Relaxed structures: Fm-3m TaN(100) on P4/nmm TaMoN(001)

5 cells of TaN(100) on 5 of TaMoN(001), with [03-1] along [120]; the film is strained by −1.0% and −1.0% in the plane and +0.8% along its normal. The learned potential PET-MAD placed the film on the substrate, for up to three pairs of terminations. DFT then relaxed up to 6 Å on each side of the interface, with the rest of the substrate held and the rest of the film rigid, and the same atoms of each slab alone.

The interface (20 Mo, 50 N and 50 Ta atoms), relaxed in r2SCAN+rVV10:
120
Lattice="3.0719 6.1437 0 -6.1437 3.0719 0 0 0 40.96" pbc="T T F"
N -0.003 1.529 6.595
N -3.075 4.601 6.595
N -0.003 4.601 6.595
N -3.075 7.673 6.595
N -0.003 7.673 6.595
Ta -4.61 3.066 6.958
Ta -1.538 3.066 6.958
Ta -4.61 6.137 6.958
Ta -1.538 6.137 6.958
Ta 1.534 6.137 6.958
Mo -0.005 1.532 8.789
Mo -3.076 4.604 8.789
Mo -0.005 4.604 8.789
Mo -3.076 7.676 8.789
Mo -0.005 7.676 8.789
Mo -4.614 3.068 10.275
Mo -1.542 3.068 10.275
Mo 1.53 3.068 10.275
Mo -1.542 6.14 10.275
Mo 1.53 6.14 10.275
Ta -3.072 1.536 12.11
Ta 0 1.536 12.11
Ta -3.072 4.608 12.11
Ta 0 4.608 12.11
Ta -3.072 7.68 12.11
N -4.608 3.072 12.448
N -1.536 3.072 12.448
N 1.536 3.072 12.448
N -1.536 6.144 12.448
N 1.536 6.144 12.448
N -3.072 1.536 14.365
N 0 1.536 14.365
N -3.072 4.608 14.365
N 0 4.608 14.365
N -3.072 7.68 14.365
Ta -4.608 3.072 14.703
Ta -1.536 3.072 14.703
Ta 1.536 3.072 14.703
Ta -1.536 6.144 14.703
Ta 1.536 6.144 14.703
Mo 0 1.536 16.547
Mo -3.065 4.609 16.553
Mo -0.001 4.615 16.553
Mo -3.071 7.673 16.553
Mo -0.007 7.678 16.553
Mo -4.611 3.069 18.023
Mo -1.534 3.075 18.023
Mo -4.605 6.141 18.023
Mo 1.532 6.146 18.023
Mo -1.536 6.144 18.096
Ta -2.997 1.555 19.991
Ta 0.019 4.532 19.99
Ta -3.148 4.588 19.99
Ta -3.091 7.755 19.99
Ta 0 1.536 20.052
N -4.589 3.049 20.185
N -1.556 3.094 20.184
N -1.536 6.143 20.233
N 1.513 6.124 20.184
N -4.586 6.163 20.184
N -0.003 1.535 22.344
Ta -1.536 6.145 22.273
Ta -2.099 1.802 22.995
Ta 0.264 3.632 22.992
Ta -4.05 4.343 22.992
Ta -3.339 8.655 22.995
N -1.837 4.152 23.078
N 0.456 5.842 23.078
N -3.527 6.443 23.079
N -1.236 8.136 23.08
Ta -0.004 1.535 24.991
Ta -4.347 2.212 25.144
Ta -1.807 3.927 25.141
Ta 0.673 5.878 25.141
Ta -3.757 6.41 25.142
N -2.184 1.833 25.406
N 0.293 3.717 25.405
N -3.965 4.31 25.402
N -1.537 6.143 25.405
N -3.373 8.57 25.403
N 0 1.536 27.111
N -4.258 2.14 27.403
N -1.883 4.005 27.406
N 0.607 5.797 27.406
N -3.671 6.493 27.399
Ta -2.08 1.817 27.706
Ta 0.286 3.622 27.705
Ta -4.054 4.331 27.706
Ta 2.797 5.595 27.705
Ta -1.53 6.145 27.731
Ta -0.035 1.524 29.721
Ta -1.878 3.982 29.721
Ta 0.579 5.825 29.721
Ta -3.721 6.439 29.721
Ta -1.264 8.282 29.721
N -2.193 1.831 29.956
N 0.265 3.674 29.956
N -4.036 4.289 29.956
N 2.722 5.517 29.956
N -1.578 6.132 29.956
N 0.006 1.542 31.953
N -4.295 2.157 31.953
N -1.837 4 31.953
N 0.62 5.843 31.953
N -3.68 6.457 31.953
Ta -2.143 1.848 32.213
Ta 0.314 3.691 32.213
Ta -3.986 4.305 32.213
Ta -1.529 6.148 32.213
Ta -3.372 8.606 32.213
Ta -0.017 1.524 34.144
Ta -1.86 3.982 34.144
Ta 0.597 5.825 34.144
Ta -3.703 6.439 34.144
Ta -1.246 8.282 34.144
N -2.167 1.833 34.514
N 0.291 3.676 34.514
N -4.01 4.29 34.514
N 2.748 5.519 34.514
N -1.552 6.134 34.514

The strained slab of Fm-3m TaN(100) alone (30 N and 30 Ta atoms), relaxed in r2SCAN+rVV10:
60
Lattice="3.0719 6.1437 0 -6.1437 3.0719 0 0 0 25.6" pbc="T T F"
N 0.046 1.563 6.885
N -4.255 2.177 6.885
N -1.798 4.02 6.884
N 0.66 5.864 6.884
N -3.641 6.477 6.885
Ta -2.105 1.869 7.301
Ta 0.352 3.713 7.301
Ta -3.947 4.327 7.301
Ta -1.49 6.17 7.301
Ta -3.333 8.627 7.301
Ta 0.04 1.56 9.234
Ta -4.259 2.179 9.235
Ta -1.804 4.018 9.235
Ta 0.657 5.859 9.235
Ta -3.646 6.478 9.235
N -2.108 1.867 9.513
N 0.348 3.71 9.513
N -3.952 4.329 9.514
N -1.493 6.17 9.513
N -3.336 8.627 9.514
N 0.058 1.565 11.441
N -4.241 2.183 11.443
N -1.786 4.024 11.444
N 0.674 5.864 11.443
N -3.627 6.483 11.443
Ta -2.087 1.872 11.835
Ta 0.37 3.715 11.835
Ta -3.932 4.334 11.835
Ta -1.472 6.176 11.834
Ta -3.315 8.633 11.836
Ta -0.016 1.547 13.813
Ta -4.317 2.161 13.813
Ta -1.859 4.005 13.813
Ta 0.598 5.848 13.813
Ta -3.702 6.462 13.813
N -2.174 1.854 14.048
N 0.284 3.697 14.048
N -4.017 4.311 14.048
N 2.741 5.54 14.048
N -1.559 6.155 14.048
N 0.025 1.565 16.045
N -4.276 2.179 16.045
N -1.818 4.023 16.045
N 0.639 5.866 16.045
N -3.661 6.48 16.045
Ta -2.124 1.871 16.305
Ta 0.333 3.714 16.305
Ta -3.967 4.328 16.305
Ta -1.51 6.171 16.305
Ta -3.353 8.629 16.305
Ta 0.002 1.547 18.236
Ta -4.299 2.161 18.236
Ta -1.841 4.004 18.236
Ta 0.616 5.848 18.236
Ta -3.684 6.462 18.236
N -2.148 1.856 18.606
N 0.31 3.699 18.606
N -3.991 4.313 18.606
N 2.767 5.542 18.606
N -1.533 6.156 18.606
